Relaxed structures: Pnnm RuSb2(010) on I-42d CuInSe2(101)

4 cells of RuSb2(010) on 2 of CuInSe2(101), with [100] along [010]; the film is strained by +1.3% and −2.9% in the plane and +1.1% along its normal. The learned potential PET-MAD placed the film on the substrate, for up to three pairs of terminations. DFT then relaxed up to 6 Å on each side of the interface, with the rest of the substrate held and the rest of the film rigid, and the same atoms of each slab alone.

The interface (20 Cu, 20 In, 28 Ru, 56 Sb and 40 Se atoms), relaxed in r2SCAN+rVV10:
164
Lattice="5.7861 0 0 0 12.9748 0 0 0 61.44" pbc="T T F"
Se 1.609 2.059 6.6
Se 4.502 8.546 6.6
Cu 0.001 0.68 7.374
Cu 2.894 7.167 7.374
Cu 0.295 3.376 7.969
Cu 3.188 9.863 7.969
Se 1.304 5.729 8.148
Se 4.197 12.217 8.148
In 2.775 1.387 8.792
In 5.669 7.874 8.792
Se 4.431 3.284 9.607
Se 1.538 9.772 9.607
In 2.871 5.309 10.196
In 5.764 11.796 10.196
Se 1.455 0.802 10.998
Se 4.348 7.289 10.998
Cu 0 2.654 11.49
Cu 2.893 9.141 11.49
Se 1.272 4.598 12.138
Se 4.165 11.085 12.138
Cu 2.893 0.055 12.785
Cu 0 6.542 12.785
Se 4.34 1.922 13.276
Se 1.446 8.409 13.276
In 2.893 3.944 14.08
In 0 10.431 14.08
Se 4.514 5.888 14.727
Se 1.621 12.376 14.727
In 0 1.345 15.374
In 2.893 7.833 15.374
Se 1.446 3.368 16.178
Se 4.34 9.855 16.178
Cu 0 5.234 16.669
Cu 2.893 11.721 16.669
Se 4.165 0.691 17.317
Se 1.272 7.178 17.317
Cu 2.893 2.635 17.964
Cu 0 9.123 17.964
Se 4.34 4.502 18.455
Se 1.446 10.989 18.455
In 0 0.037 19.259
In 2.893 6.524 19.259
Se 1.621 1.981 19.906
Se 4.514 8.469 19.906
In 0 3.926 20.553
In 2.893 10.413 20.553
Se 1.446 5.948 21.357
Se 4.34 12.435 21.357
Cu 2.893 1.327 21.848
Cu 0 7.814 21.848
Se 4.165 3.271 22.495
Se 1.272 9.759 22.495
Cu 2.893 5.216 23.143
Cu 0 11.703 23.143
Se 1.446 0.595 23.634
Se 4.34 7.082 23.634
In 0 2.617 24.438
In 2.893 9.104 24.438
Se 1.621 4.561 25.085
Se 4.514 11.049 25.085
In 2.893 0.018 25.732
In 0 6.506 25.732
Se 1.309 8.615 26.463
Se 4.516 1.874 26.624
Cu 3.087 3.732 26.778
Cu 5.75 10.585 27.156
Se 4.148 5.752 27.54
Se 1.354 12.398 27.897
Cu 2.892 7.698 27.956
Se 1.528 3.311 28.55
Se 4.16 9.56 28.625
Cu 0.161 1.332 28.775
In 0.25 5.424 29.323
Se 1.609 7.514 30.022
In 2.656 11.37 30.057
In 3.208 3.402 30.486
Se 4.88 1.598 30.945
In 4.988 8.8 31.031
Se 5.122 11.575 31.143
Se 4.432 5.578 31.347
Sb 1.752 0.297 32.512
Sb 1.722 6.844 32.695
Sb 1.787 10.098 32.677
Sb 1.674 3.551 32.753
Ru 5.678 1.895 33.546
Ru 5.648 5.249 33.55
Ru 5.713 8.467 33.609
Ru 5.708 11.673 33.619
Sb 3.799 0.317 34.49
Sb 3.845 3.552 34.544
Sb 3.913 6.869 34.592
Sb 3.866 10.088 34.565
Sb 0.912 1.94 35.947
Sb 0.923 5.189 35.967
Sb 0.935 8.464 35.998
Sb 0.932 11.696 35.986
Ru 2.767 0.346 36.934
Ru 2.768 3.58 36.931
Ru 2.763 6.82 36.921
Ru 2.775 10.062 36.952
Sb 4.613 1.957 37.899
Sb 4.613 5.201 37.899
Sb 4.613 8.445 37.899
Sb 4.613 11.688 37.899
Sb 1.714 0.34 39.347
Sb 1.714 3.584 39.347
Sb 1.714 6.828 39.347
Sb 1.714 10.071 39.347
Ru 5.649 1.962 40.314
Ru 5.649 5.205 40.314
Ru 5.649 8.449 40.314
Ru 5.649 11.693 40.314
Sb 3.801 0.344 41.287
Sb 3.801 3.588 41.287
Sb 3.801 6.832 41.287
Sb 3.801 10.075 41.287
Sb 0.912 1.966 42.725
Sb 0.912 5.21 42.725
Sb 0.912 8.454 42.725
Sb 0.912 11.697 42.725
Ru 2.76 0.34 43.701
Ru 2.76 3.583 43.701
Ru 2.76 6.827 43.701
Ru 2.76 10.071 43.701
Sb 4.613 1.957 44.667
Sb 4.613 5.201 44.667
Sb 4.613 8.445 44.667
Sb 4.613 11.688 44.667
Sb 1.714 0.34 46.115
Sb 1.714 3.584 46.115
Sb 1.714 6.828 46.115
Sb 1.714 10.071 46.115
Ru 5.649 1.962 47.083
Ru 5.649 5.205 47.083
Ru 5.649 8.449 47.083
Ru 5.649 11.693 47.083
Sb 3.801 0.344 48.055
Sb 3.801 3.588 48.055
Sb 3.801 6.832 48.055
Sb 3.801 10.075 48.055
Sb 0.912 1.966 49.493
Sb 0.912 5.21 49.493
Sb 0.912 8.454 49.493
Sb 0.912 11.697 49.493
Ru 2.748 0.343 50.47
Ru 2.748 3.587 50.47
Ru 2.748 6.831 50.47
Ru 2.748 10.074 50.47
Sb 4.597 1.968 51.41
Sb 4.597 5.212 51.41
Sb 4.597 8.456 51.41
Sb 4.597 11.699 51.41
Sb 1.699 0.344 52.918
Sb 1.699 3.588 52.918
Sb 1.699 6.832 52.918
Sb 1.699 10.075 52.918
Ru 5.572 1.968 53.727
Ru 5.572 5.211 53.727
Ru 5.572 8.455 53.727
Ru 5.572 11.699 53.727
Sb 3.821 0.341 54.904
Sb 3.821 3.584 54.904
Sb 3.821 6.828 54.904
Sb 3.821 10.072 54.904

The strained slab of Pnnm RuSb2(010) alone (28 Ru and 56 Sb atoms), relaxed in r2SCAN+rVV10:
84
Lattice="5.7861 0 0 0 12.9748 0 0 0 35.84" pbc="T T F"
Sb 1.704 0.337 6.734
Sb 1.704 3.583 6.734
Sb 1.705 6.827 6.731
Sb 1.705 10.068 6.731
Ru 5.725 1.96 7.911
Ru 5.725 5.207 7.911
Ru 5.726 8.447 7.911
Ru 5.725 11.688 7.911
Sb 3.812 0.337 8.723
Sb 3.812 3.583 8.723
Sb 3.811 6.828 8.723
Sb 3.811 10.067 8.723
Sb 0.933 1.96 10.205
Sb 0.933 5.204 10.205
Sb 0.933 8.447 10.205
Sb 0.933 11.691 10.205
Ru 2.765 0.338 11.161
Ru 2.765 3.582 11.161
Ru 2.765 6.826 11.161
Ru 2.765 10.069 11.161
Sb 4.603 1.959 12.123
Sb 4.603 5.202 12.123
Sb 4.603 8.446 12.123
Sb 4.603 11.69 12.123
Sb 1.704 0.342 13.572
Sb 1.704 3.586 13.572
Sb 1.704 6.829 13.572
Sb 1.704 10.073 13.572
Ru 5.639 1.963 14.539
Ru 5.639 5.207 14.539
Ru 5.639 8.451 14.539
Ru 5.639 11.695 14.539
Sb 3.791 0.346 15.511
Sb 3.791 3.589 15.511
Sb 3.791 6.833 15.511
Sb 3.791 10.077 15.511
Sb 0.902 1.968 16.949
Sb 0.902 5.212 16.949
Sb 0.902 8.455 16.949
Sb 0.902 11.699 16.949
Ru 2.75 0.341 17.925
Ru 2.75 3.585 17.925
Ru 2.75 6.829 17.925
Ru 2.75 10.072 17.925
Sb 4.603 1.959 18.892
Sb 4.603 5.202 18.892
Sb 4.603 8.446 18.892
Sb 4.603 11.69 18.892
Sb 1.704 0.342 20.34
Sb 1.704 3.586 20.34
Sb 1.704 6.829 20.34
Sb 1.704 10.073 20.34
Ru 5.639 1.963 21.307
Ru 5.639 5.207 21.307
Ru 5.639 8.451 21.307
Ru 5.639 11.695 21.307
Sb 3.791 0.346 22.28
Sb 3.791 3.589 22.28
Sb 3.791 6.833 22.28
Sb 3.791 10.077 22.28
Sb 0.902 1.968 23.718
Sb 0.902 5.212 23.718
Sb 0.902 8.455 23.718
Sb 0.902 11.699 23.718
Ru 2.738 0.345 24.695
Ru 2.738 3.589 24.695
Ru 2.738 6.832 24.695
Ru 2.738 10.076 24.695
Sb 4.587 1.97 25.635
Sb 4.587 5.213 25.635
Sb 4.587 8.457 25.635
Sb 4.587 11.701 25.635
Sb 1.689 0.346 27.142
Sb 1.689 3.589 27.142
Sb 1.689 6.833 27.142
Sb 1.689 10.077 27.142
Ru 5.562 1.969 27.952
Ru 5.562 5.213 27.952
Ru 5.562 8.457 27.952
Ru 5.562 11.7 27.952
Sb 3.811 0.342 29.128
Sb 3.811 3.586 29.128
Sb 3.811 6.83 29.128
Sb 3.811 10.073 29.128

The interface (20 Cu, 20 In, 28 Ru, 56 Sb and 40 Se atoms), relaxed in r2SCAN+rVV10:
164
Lattice="5.7861 0 0 0 12.9748 0 0 0 64" pbc="T T F"
Se 1.385 5.8 7.57
Se 4.278 12.288 7.57
Se 4.601 3.359 8.738
Se 1.708 9.846 8.738
In 3.33 1.174 8.945
In 0.437 7.661 8.945
In 2.916 5.156 9.512
In 0.023 11.643 9.512
Se 1.32 0.78 10.473
Se 4.214 7.267 10.473
Cu 5.642 2.715 10.795
Cu 2.749 9.202 10.795
Se 1.292 4.567 11.507
Se 4.185 11.055 11.507
Cu 2.911 0.029 12.136
Cu 0.018 6.517 12.136
Se 4.328 1.921 12.664
Se 1.435 8.408 12.664
In 2.893 3.944 13.459
In 0 10.431 13.459
Se 4.514 5.888 14.106
Se 1.621 12.376 14.106
In 0 1.345 14.753
In 2.893 7.833 14.753
Se 1.446 3.368 15.557
Se 4.34 9.855 15.557
Cu 0 5.234 16.048
Cu 2.893 11.721 16.048
Se 4.165 0.691 16.695
Se 1.272 7.178 16.695
Cu 2.893 2.635 17.343
Cu 0 9.123 17.343
Se 4.34 4.502 17.834
Se 1.446 10.989 17.834
In 0 0.037 18.637
In 2.893 6.524 18.637
Se 1.621 1.981 19.285
Se 4.514 8.469 19.285
In 0 3.926 19.932
In 2.893 10.413 19.932
Se 1.446 5.948 20.736
Se 4.34 12.435 20.736
Cu 2.893 1.327 21.227
Cu 0 7.814 21.227
Se 4.165 3.271 21.874
Se 1.272 9.759 21.874
Cu 2.893 5.216 22.522
Cu 0 11.703 22.522
Se 1.446 0.595 23.012
Se 4.34 7.082 23.012
In 0 2.617 23.816
In 2.893 9.104 23.816
Se 1.621 4.561 24.464
Se 4.514 11.049 24.464
In 2.893 0.018 25.111
In 0 6.506 25.111
Se 4.34 2.041 25.915
Se 1.446 8.528 25.915
Cu 2.893 3.907 26.406
Cu 0 10.395 26.406
Se 4.165 5.851 27.053
Se 1.272 12.339 27.053
Cu 5.772 1.304 27.74
Cu 2.878 7.785 27.703
Se 1.454 3.178 28.17
Se 4.398 9.57 28.216
In 3.024 11.668 28.838
In 0.017 5.212 29.006
Se 4.593 0.598 29.744
Se 1.593 7.17 29.654
In 3.085 2.681 30.186
In 5.63 8.955 30.485
Se 1.429 11.068 30.777
Se 4.188 4.86 31.071
Cu 0.395 0.082 31.575
Cu 2.488 6.563 31.809
Se 1.226 2.281 31.911
Cu 2.524 9.611 32.188
Se 4.22 8.119 32.529
Cu 0.149 4.325 32.555
Sb 1.145 6.268 33.967
Sb 0.998 12.514 34.083
Sb 1.117 9.47 34.237
Sb 0.848 2.832 34.606
Ru 5.066 4.865 35.133
Ru 5.075 7.858 35.086
Ru 5.013 0.929 35.274
Ru 5.013 10.944 35.271
Sb 3.385 2.921 35.99
Sb 3.141 6.223 36.053
Sb 3.17 9.355 36.137
Sb 3.091 12.525 36.109
Sb 0.233 4.574 37.498
Sb 0.225 7.774 37.494
Sb 0.231 1.241 37.562
Sb 0.233 10.982 37.56
Ru 2.084 2.917 38.416
Ru 2.067 6.162 38.466
Ru 2.066 9.367 38.506
Ru 2.061 12.609 38.499
Sb 3.905 1.276 39.44
Sb 3.905 4.52 39.44
Sb 3.905 7.763 39.44
Sb 3.905 11.007 39.44
Sb 1.006 2.903 40.888
Sb 1.006 6.146 40.888
Sb 1.006 9.39 40.888
Sb 1.006 12.634 40.888
Ru 4.941 1.281 41.855
Ru 4.941 4.524 41.855
Ru 4.941 7.768 41.855
Ru 4.941 11.012 41.855
Sb 3.092 2.907 42.828
Sb 3.092 6.15 42.828
Sb 3.092 9.394 42.828
Sb 3.092 12.638 42.828
Sb 0.204 1.285 44.266
Sb 0.204 4.529 44.266
Sb 0.204 7.772 44.266
Sb 0.204 11.016 44.266
Ru 2.051 2.902 45.242
Ru 2.051 6.146 45.242
Ru 2.051 9.39 45.242
Ru 2.051 12.633 45.242
Sb 3.905 1.276 46.209
Sb 3.905 4.52 46.209
Sb 3.905 7.763 46.209
Sb 3.905 11.007 46.209
Sb 1.006 2.903 47.657
Sb 1.006 6.146 47.657
Sb 1.006 9.39 47.657
Sb 1.006 12.634 47.657
Ru 4.941 1.281 48.624
Ru 4.941 4.524 48.624
Ru 4.941 7.768 48.624
Ru 4.941 11.012 48.624
Sb 3.092 2.907 49.596
Sb 3.092 6.15 49.596
Sb 3.092 9.394 49.596
Sb 3.092 12.638 49.596
Sb 0.204 1.285 51.034
Sb 0.204 4.529 51.034
Sb 0.204 7.772 51.034
Sb 0.204 11.016 51.034
Ru 2.04 2.906 52.011
Ru 2.04 6.149 52.011
Ru 2.04 9.393 52.011
Ru 2.04 12.637 52.011
Sb 3.889 1.287 52.951
Sb 3.889 4.531 52.951
Sb 3.889 7.774 52.951
Sb 3.889 11.018 52.951
Sb 0.99 2.906 54.459
Sb 0.99 6.15 54.459
Sb 0.99 9.394 54.459
Sb 0.99 12.638 54.459
Ru 4.864 1.286 55.269
Ru 4.864 4.53 55.269
Ru 4.864 7.774 55.269
Ru 4.864 11.017 55.269
Sb 3.113 2.903 56.445
Sb 3.113 6.147 56.445
Sb 3.113 9.39 56.445
Sb 3.113 12.634 56.445
